Relaxed surfaces of BaGaBO4 (C2/c)

Miller indices refer to the conventional cell with roughly a = 16.0 Å, b = 9.3 Å, c = 6.0 Å, beta = 100.6°. A slab's termination, or an adsorbate's site, needn't be the most stable one. Unless it was free, the lattice is the bulk crystal's, which may come from another functional.

A (100) slab (8 B, 8 Ba, 8 Ga and 32 O atoms), relaxed in r2SCAN:
56
Lattice="5.9393 0 0 0 9.3612 0 0 0 29.5386" pbc="T T F"
O 2.896 3.381 8.046
O 5.866 5.98 8.046
B 2.951 2.138 8.568
Ba 0.06 3.446 8.557
Ba 3.03 5.915 8.557
B 5.921 7.224 8.568
O 1.775 1.431 8.826
O 4.745 7.93 8.826
O 4.187 1.562 8.872
O 1.217 7.799 8.872
Ga 4.474 0.062 9.891
Ga 1.505 9.299 9.891
O 1.389 4.418 10.706
O 4.359 4.944 10.706
O 0.027 0.249 10.945
O 2.997 9.113 10.945
Ga 2.884 4.616 11.751
Ga 5.853 4.745 11.751
O 3.191 3.129 12.776
O 5.596 3.249 12.81
O 2.626 6.113 12.81
O 0.221 6.232 12.776
Ba 1.399 1.257 13.106
B 4.421 2.582 13.117
B 1.451 6.779 13.117
Ba 4.369 8.105 13.106
O 4.463 1.374 13.744
O 1.493 7.987 13.744
O 1.406 1.374 15.794
O 4.376 7.987 15.794
Ba 4.469 1.257 16.432
B 1.448 2.582 16.422
B 4.418 6.779 16.422
Ba 1.5 8.105 16.432
O 0.273 3.249 16.728
O 3.243 6.113 16.728
O 2.678 3.129 16.762
O 5.648 6.232 16.762
Ga 2.985 4.616 17.787
Ga 0.015 4.745 17.787
O 5.841 0.249 18.594
O 2.872 9.113 18.594
O 4.479 4.418 18.833
O 1.51 4.944 18.833
Ga 1.394 0.062 19.647
Ga 4.364 9.299 19.647
O 4.094 1.431 20.713
O 1.682 1.562 20.667
O 4.651 7.799 20.667
O 1.124 7.93 20.713
B 2.918 2.138 20.97
Ba 5.809 3.446 20.981
Ba 2.839 5.915 20.981
B 5.887 7.224 20.97
O 2.973 3.381 21.493
O 0.003 5.98 21.493

A (110) slab (8 B, 8 Ba, 8 Ga and 32 O atoms), relaxed in r2SCAN:
56
Lattice="5.9393 0 0 1.5201 9.1862 0 0 0 31.4055" pbc="T T F"
Ba 5.911 0.271 8.163
O 3.116 0.571 8.318
B 4.565 8.541 8.921
O 5.729 7.827 9.196
O 3.319 7.996 9.23
O 1.606 5.475 9.365
O 5.881 2.304 9.465
Ba 3.016 3.013 9.583
O 4.425 5.26 9.908
Ga 5.998 6.149 10.032
Ga 3.006 6.389 10.099
B 5.921 2.414 10.819
O 1.218 2.532 11.441
O 4.738 2.387 11.539
O 6.253 6.496 11.845
O 2.704 6.743 11.888
B 1.495 6.622 12.557
Ga 1.513 2.682 13.247
Ga 4.476 2.617 13.364
O 3.003 3.684 13.612
Ba 4.477 6.045 13.729
O 1.471 6.618 13.924
O 1.769 0.992 13.964
O 5.973 3.431 14.031
O 4.172 0.977 14.123
B 2.943 0.382 14.38
O 4.424 8.38 15.046
Ba 1.555 8.819 15.449
Ba 1.485 4.783 15.957
O 4.556 5.223 16.36
B 4.516 4.035 17.026
O 3.287 3.44 17.283
O 1.486 0.985 17.375
O 5.69 3.425 17.441
O 1.57 6.985 17.482
Ba 4.502 7.558 17.677
O 4.456 0.732 17.793
Ga 2.984 1.799 18.042
Ga 5.946 1.734 18.159
B 1.546 6.981 18.848
O 6.275 6.86 19.518
O 2.727 7.107 19.561
O 2.722 2.029 19.866
O 6.241 1.884 19.965
B 1.539 2.002 20.586
Ga 5.974 7.213 21.307
Ga 2.982 7.453 21.374
O 4.555 8.343 21.498
Ba 4.443 1.403 21.822
O 1.578 2.113 21.94
O 1.434 8.128 22.041
O 5.66 5.607 22.175
O 3.251 5.776 22.21
B 4.415 5.061 22.485
O 4.343 3.845 23.087
Ba 1.549 4.146 23.242

A (11-2) slab (16 B, 16 Ba, 16 Ga and 64 O atoms), relaxed in r2SCAN with the first 44 atoms held:
112
Lattice="9.3112 0 0 -1.0701 16.6744 0 0 0 27.2331" pbc="T T F"
O -0.773 14.208 11.735
Ba 3.946 5.47 11.849
O 6.161 6.987 11.826
Ba 1.565 15.527 11.786
O 6.116 1.314 12.041
O 4.303 11.868 11.997
Ga 1.913 2.702 12.202
Ga 0.754 7.903 12.2
Ga 5.975 11.132 12.168
Ga 4.932 16.147 12.235
O 5.861 9.291 12.361
O 6.604 15.412 12.406
O 5.816 3.618 12.576
Ba 8.031 5.135 12.553
Ba 0.031 11.752 12.617
O 2.369 13.072 12.667
O 1.736 1.027 12.932
O 2.368 7.327 12.909
B 5.86 2.313 12.968
B 3.529 12.437 13
O 2.41 3.879 13.523
O -0.476 7.881 13.561
O 6.778 11.818 13.672
O 3.892 15.82 13.71
B 2.773 7.262 14.233
B 1.512 0.711 14.265
O 5.636 1.996 14.302
O 3.934 12.371 14.324
O 3.933 6.627 14.566
Ba 6.271 7.946 14.617
Ba 7.582 14.563 14.68
O 0.486 16.08 14.657
O 9.009 4.286 14.828
O 0.441 10.407 14.872
Ga 5.459 0.322 15.031
Ga 1.37 3.551 14.998
Ga 5.548 11.795 15.033
Ga 0.326 8.566 15.065
O 1.255 1.71 15.192
O 1.999 7.83 15.236
Ba 4.736 4.171 15.447
O 0.141 12.711 15.407
Ba 2.356 14.229 15.384
O 7.074 5.49 15.498
O 0.353 7.31 7.885
O 6.191 10.901 8.045
O 3.903 1.892 8.207
O 5.061 13.711 8.482
O 5.397 0.097 8.645
Ba 7.482 13.091 8.564
B 4.121 0.59 8.696
O 5.127 5.15 8.693
B 4.066 5.807 8.808
Ba 7.762 6.338 8.829
O 0.725 2.584 9.171
O 3.05 6.444 9.184
Ga 1.405 7.548 9.259
Ba 3.653 11.804 9.313
O 3.003 0.141 9.405
Ga 2.425 2.008 9.362
Ga 5.031 15.205 9.446
Ga 6.752 10.139 9.478
O 2.147 9.204 9.607
Ba 5.949 2.624 9.772
O 8.156 3.945 9.796
O 1.165 11.367 9.982
B -0.017 3.266 10.125
O 6.602 8.505 10.14
O 6.919 15.101 10.078
B 1.31 10.07 10.313
O 7.053 11.438 10.72
O 3.161 2.833 10.847
O 0.507 6.79 10.76
O 4.029 15.262 10.953
B 7.388 14.887 11.386
O 0.318 3.247 11.476
B 6.201 8.277 11.473
O 0.673 9.578 11.461
B 8.225 4.811 15.847
O 5.629 10.12 15.772
B 0.101 11.421 15.76
O 5.984 16.451 15.758
O 2.273 4.436 16.28
O 4.21 0.191 16.386
O 8.56 8.26 16.513
O 5.795 12.909 16.473
B 4.991 9.628 16.92
O -0.3 11.193 17.093
B 6.319 16.432 17.108
O 8.694 4.597 17.155
O 5.137 8.331 17.251
O 7.457 15.753 17.437
Ba 1.423 0.4 17.461
O 4.155 10.494 17.626
O 4.368 2.882 17.828
Ga 1.271 4.494 17.787
Ga -0.45 9.559 17.755
Ga 4.947 1.016 17.871
Ba 2.649 7.894 17.92
Ga 4.897 12.15 17.974
O 3.252 13.255 18.049
O 6.647 0.44 18.062
Ba 7.851 13.36 18.404
B 2.235 13.891 18.425
B 3.251 2.433 18.537
O 1.175 14.548 18.54
O 1.975 2.927 18.589
Ba 8.131 6.607 18.67
O 1.241 5.987 18.751
O 3.469 1.132 19.026
O 0.111 8.797 19.188
O 5.949 12.388 19.348

A (11-1) slab (12 B, 12 Ba, 12 Ga and 48 O atoms), relaxed in r2SCAN with the first 33 atoms held:
84
Lattice="9.3112 0 0 3.6357 9.5235 0 0 0 30.5214" pbc="T T F"
O 6.161 7.822 12.383
Ga 10.065 8.807 12.468
O 3.142 3.459 12.709
Ba 3.946 6.38 12.856
O 9.609 4.181 13.168
O 11.679 8.469 13.315
Ba 8.031 6.27 13.627
O 8.835 9.191 13.774
Ga 1.913 3.842 14.015
O 5.816 4.828 14.1
O 6.116 2.469 14.274
B 12.084 8.799 14.599
Ba 2.635 0.043 14.762
B 5.86 3.698 14.862
O 2.41 5.358 14.927
Ga 6.002 0.769 15.006
O 3.933 8.292 15.106
O 1.736 2.46 15.209
O 7.674 0.117 15.388
O 9.009 6.135 16.051
O 5.636 3.792 16.23
O 7.074 7.484 16.334
Ga 10.681 5.484 16.433
O 4.962 0.894 16.512
B 1.512 2.554 16.577
Ba 4.736 6.209 16.677
B 8.235 6.977 16.84
O 10.567 3.783 17.165
O 1.556 1.424 17.339
Ga 5.459 2.41 17.424
O 11.484 6.585 17.665
Ba 12.287 9.506 17.812
O 8.639 7.307 18.124
O 3.198 1.224 7.482
Ba 4.923 3.078 7.811
O 3.297 4.969 8.362
Ba 10.415 3.83 8.557
O 9.538 6.019 8.916
Ga 3.121 0.768 9.143
O 6.329 1.667 9.202
O 10.635 8.868 9.298
B 3.748 5.505 9.541
B 6.656 0.531 9.888
Ga 10.577 7.133 9.921
O 3.239 2.346 10.038
O 4.996 5.161 10.034
Ba 7.318 6.429 9.989
O 2.935 6.357 10.313
O 6.462 8.91 10.262
O 9.926 3.083 11.049
O 6.582 0.654 11.29
O 7.98 4.415 11.478
Ga 2.237 2.373 11.561
O 9.605 7.278 11.554
B 6.126 8.964 11.642
Ba 5.714 3.055 11.676
B 9.157 3.889 11.892
O 2.138 0.644 12.209
O 7.073 2.066 18.221
Ba 7.134 9.372 18.482
O 4.229 2.784 18.728
Ga 10.269 7.054 18.992
O 4.933 8.014 19.014
O 5.093 5.652 19.282
B 7.477 2.413 19.518
Ba 1.589 3.135 19.673
B 4.735 6.899 19.765
O 8.666 1.868 19.937
O 10.535 8.642 19.85
Ga 5.074 3.899 19.974
O 6.742 3.27 20.295
O 10.555 5.739 20.335
O 4.082 7.025 21.006
O 4.297 0.179 21.117
O 3.74 3.981 21.244
Ga 9.595 8.789 21.507
B 3.296 0.794 21.589
Ga 3.107 5.599 21.556
B 10.096 6.258 21.607
O 9.007 7.039 21.648
Ba 9.044 0.065 21.821
O 2.193 1.33 21.809
O 11.001 6.01 22.607
O 6.901 0.104 22.694

A (31-2) slab (16 B, 16 Ba, 16 Ga and 64 O atoms), relaxed in r2SCAN with the first 42 atoms held:
112
Lattice="10.1939 0 0 0.9774 16.1557 0 0 0 26.4582" pbc="T T F"
O 2.385 13.957 11.371
B 3.314 7.221 11.711
Ba 9.699 10.264 11.67
O 3.254 5.862 11.805
O 10.164 6.275 11.75
O 9.851 2.476 11.894
O 7.216 5.804 11.895
O 2.521 10.496 11.899
O 5.33 13.939 11.89
O 6.903 2.005 12.039
O 3.619 2.418 11.985
B 3.559 1.058 12.079
Ba 8.345 14.171 12.119
O 5.466 10.478 12.419
O 7.562 11.599 12.598
Ba 1.595 3.958 12.842
O 3.824 7.953 12.775
Ga 8.497 1.797 12.93
Ga 3.836 9.778 12.963
O 4.012 0.417 13.221
B 6.522 10.943 13.187
O 9.734 16.142 13.237
B 7.224 5.616 13.271
Ga 9.91 6.78 13.495
Ga 5.249 14.762 13.528
Ba 1.958 12.6 13.616
O 9.922 8.606 13.683
O 6.184 4.959 13.86
O 8.281 6.081 14.039
Ba 5.401 2.388 14.339
O 6.843 14.554 14.419
B 10.187 15.501 14.38
O 10.127 14.141 14.473
O 8.417 2.62 14.568
O 1.031 6.063 14.559
O 6.53 10.755 14.563
O 3.895 14.083 14.564
B 10.432 9.338 14.747
O 3.582 10.284 14.708
O 10.492 10.697 14.653
Ba 4.047 6.294 14.788
O 1.167 2.602 15.088
O 6.167 5.82 7.363
B 5.046 5.435 7.853
O 7.248 15.19 7.888
O 7.526 8.404 8.12
Ga 7.562 6.652 8.232
O 3.966 5.109 8.361
Ba 9.654 11.92 8.366
Ba 4.511 0.593 8.5
Ga 3.17 12.56 9.09
B 7.766 14.857 9.076
O 8.664 5.699 9.188
O 3.706 10.886 9.24
O 4.342 13.91 9.19
O 5.896 2.389 9.308
B 7.922 9.003 9.342
O 1.501 13.214 9.256
O 0.868 10.016 9.436
O 7.976 10.34 9.411
Ba 1.463 5.757 9.543
O 8.032 13.547 9.48
O 8.919 2.161 9.713
O 0.686 3.556 10.097
O 7.941 15.853 10.094
Ga 7.256 1.558 10.196
Ga 2.471 9.739 10.193
Ba 6.091 11.891 10.249
O 8.209 8.229 10.449
B 9.877 2.73 10.511
O 2.897 7.899 10.541
B 1.343 13.369 10.668
O 3.174 0.333 10.928
Ga 8.576 6.463 10.895
Ga 4.013 14.68 10.873
Ba 5.284 4.088 11.038
O 10.48 12.831 11.278
O 3.266 3.728 15.181
Ba 8.462 12.471 15.42
O 9.595 0.07 15.53
Ga 9.733 1.879 15.586
Ga 5.17 10.096 15.563
B 2.209 3.189 15.79
O 0.655 8.66 15.918
B 3.869 13.829 15.947
O 5.537 8.33 16.009
Ba 7.655 4.667 16.21
Ga 1.081 6.82 16.265
Ga 6.49 15.001 16.263
O 5.805 0.706 16.365
O 2.867 13.003 16.361
O 4.827 14.397 16.745
Ba 2.089 10.802 16.915
O 5.714 3.011 16.978
O 5.77 6.219 17.047
O 2.685 6.542 17.022
B 5.824 7.556 17.116
O 2.051 3.345 17.202
O 10.04 5.673 17.219
O 7.85 14.17 17.15
O 9.404 2.649 17.268
O 5.082 10.859 17.27
B 5.98 1.701 17.382
Ga 0.382 3.999 17.368
Ba 9.235 15.966 17.958
Ba 4.092 4.639 18.092
O 9.78 11.45 18.098
Ga 6.184 9.907 18.226
O 6.221 8.155 18.338
O 6.498 1.368 18.57
B 8.7 11.124 18.605
O 7.579 10.739 19.095

A (10-1) slab (16 B, 16 Ba, 16 Ga and 64 O atoms), relaxed in r2SCAN with the first 44 atoms held:
112
Lattice="9.3612 0 0 0 16.0723 0 0 0 27.1955" pbc="T T F"
O 7.927 2.717 11.485
O 4.926 4.527 11.458
O 6.115 10.754 11.485
O 9.115 12.563 11.458
Ga 0.057 3.817 11.553
Ga 4.623 11.854 11.553
O 1.545 2.856 12.032
O 3.135 10.892 12.032
O 3.135 6.787 12.242
O 1.545 14.823 12.242
Ga 4.623 5.826 12.721
Ga 0.057 13.862 12.721
O 9.115 5.116 12.817
O 6.115 6.926 12.789
O 4.926 13.153 12.817
O 7.927 14.962 12.789
B 2.092 2.731 13.303
Ba 5.949 2.684 13.261
Ba 8.093 10.72 13.261
B 2.589 10.767 13.303
O 3.29 2.097 13.454
O 1.391 10.133 13.454
O 6.071 0.045 13.742
O 7.971 8.082 13.742
B 6.772 7.448 13.893
Ba 1.268 7.495 13.935
Ba 3.412 15.531 13.935
B 7.269 15.484 13.893
O 1.435 3.253 14.406
O 4.435 5.062 14.379
O 3.246 11.289 14.406
O 0.246 13.099 14.379
Ga 9.304 4.353 14.474
Ga 4.738 12.389 14.474
O 7.816 3.392 14.953
O 6.226 11.428 14.953
O 6.226 7.323 15.163
O 7.816 15.359 15.163
Ga 4.738 6.361 15.642
Ga 9.304 14.398 15.642
O 0.246 5.652 15.738
O 3.246 7.461 15.71
O 4.435 13.688 15.738
O 1.435 15.497 15.71
O 8.007 4.511 7.531
O 6.035 12.547 7.531
Ba 1.931 5.211 8.009
Ba 2.75 13.247 8.009
O 1.301 2.794 8.196
O 3.379 10.83 8.196
B 7.187 5.091 8.288
B 6.855 13.128 8.288
O 3.999 4.092 8.594
O 0.681 12.128 8.594
Ga 9.03 3.144 8.739
Ga 5.012 11.18 8.739
O 6.439 5.758 9.072
O 7.603 13.794 9.072
O 7.605 2.145 9.164
O 6.437 10.181 9.164
Ga 4.683 5.198 9.791
Ga 9.359 13.234 9.791
O 0.028 4.617 9.905
O 3.437 6.586 9.854
O 4.653 12.653 9.905
O 1.243 14.622 9.854
Ba 3.288 2.091 10.093
Ba 1.392 10.127 10.093
B 7.156 2.133 10.47
B 6.886 10.169 10.47
O 5.968 1.545 10.783
O 1.436 7.535 10.76
O 8.074 9.581 10.783
O 3.245 15.571 10.76
B 2.658 6.974 10.948
B 2.023 15.011 10.948
Ba 8.171 6.991 11.091
Ba 5.871 15.027 11.091
Ba 3.491 3.188 16.104
Ba 1.19 11.224 16.104
B 7.339 3.204 16.248
B 6.703 11.24 16.248
O 3.394 0.598 16.413
O 6.117 2.644 16.436
O 1.287 8.634 16.413
O 7.925 10.68 16.436
B 2.205 0.01 16.726
B 2.476 8.046 16.726
Ba 6.073 0.052 17.103
Ba 7.969 8.088 17.103
O 8.118 3.593 17.341
O 4.708 5.562 17.29
O 5.924 11.629 17.341
O 9.334 13.598 17.29
Ga 0.002 4.981 17.404
Ga 4.679 13.017 17.404
O 2.924 8.034 18.031
O 1.756 16.07 18.031
O 1.759 4.421 18.123
O 2.922 12.457 18.123
Ga 4.349 7.035 18.456
Ga 0.331 15.071 18.456
O 8.68 6.087 18.602
O 5.362 14.123 18.602
B 2.506 5.087 18.908
B 2.174 13.124 18.908
O 5.982 7.385 18.999
O 8.06 15.421 18.999
Ba 6.611 4.968 19.187
Ba 7.431 13.004 19.187
O 3.326 5.668 19.665
O 1.355 13.704 19.665

A (31-1) slab (12 B, 12 Ba, 12 Ga and 48 O atoms), relaxed in r2SCAN with the first 28 atoms held:
84
Lattice="10.1939 0 0 -1.7235 10.9516 0 0 0 26.835" pbc="T T F"
Ba 2.39 10.271 11.837
O 4.337 1.922 11.997
Ba 8.778 8.105 11.963
O 5.406 10.28 12.162
Ga 8.444 0.596 12.363
Ga 5.559 4.933 12.455
O 8.35 10.672 12.504
O 0.243 6.048 12.647
O 4.205 6.154 12.666
O 7.153 5.726 12.911
B 4.846 2.201 13.259
O -0.15 3.779 13.266
O 3.173 8.167 13.39
O 0.253 10.038 13.445
B -0.787 10.917 13.367
B 4.213 7.288 13.468
O 5.3 3.473 13.57
B 0.303 5.052 13.576
O 8.191 1.526 13.924
O 0.945 1.099 14.169
O 4.907 1.205 14.188
O 5.27 7.532 14.331
Ga 9.784 2.319 14.38
Ga 6.899 6.657 14.472
O 8.214 7.924 14.673
O 0.813 5.331 14.838
Ba 4.842 10.099 14.872
Ba 1.036 7.933 14.998
Ba 0.2 6.923 7.974
O 0.291 9.387 8.001
Ba 6.003 4.239 8.183
O 2.78 6.649 8.277
O 5.829 7.047 8.397
O 1.333 2.699 8.711
Ga 4.135 7.648 8.684
Ga 2.603 1.468 8.943
O 4.235 2.254 8.963
O 7.613 2.671 8.98
O 7.445 0.279 9.331
O 7.94 6.459 9.304
B 6.901 7.327 9.283
B 0.536 9.569 9.292
O 0.584 4.822 9.526
B 1.456 3.792 9.567
B 7.821 1.544 9.711
O 0.786 10.882 9.818
O 3.962 8.868 9.984
O 6.849 8.435 10.115
O 0.62 8.554 10.247
Ga 5.545 9.749 10.373
Ga 4.147 3.091 10.613
O 2.456 3.824 10.553
O 5.435 4.396 10.699
O 8.449 1.743 10.959
Ba 8.672 4.321 10.983
Ba 2.219 6.466 11.041
Ba 2.931 0.787 15.794
Ba 6.672 2.932 15.852
O 6.894 5.509 15.876
O -0.286 2.857 16.137
Ga 1.003 4.161 16.222
O 2.693 3.428 16.282
Ga 8.075 8.455 16.462
O 2.806 9.65 16.588
O 6.771 9.77 16.721
O -0.536 9.336 16.851
O 2.64 7.322 17.017
B 7.522 5.709 17.124
O 4.566 2.43 17.309
B 3.694 3.461 17.268
O 7.403 0.794 17.531
O 7.898 6.973 17.504
B 2.89 8.635 17.543
B 6.719 10.877 17.552
O 7.731 4.582 17.855
O 0.914 4.998 17.872
Ga 2.546 5.784 17.892
O 3.817 4.553 18.124
Ga -0.709 10.557 18.151
O 9.514 0.206 18.438
O 2.37 0.603 18.558
Ba 9.34 3.014 18.652
O 3.135 8.817 18.834
Ba 4.95 0.33 18.861
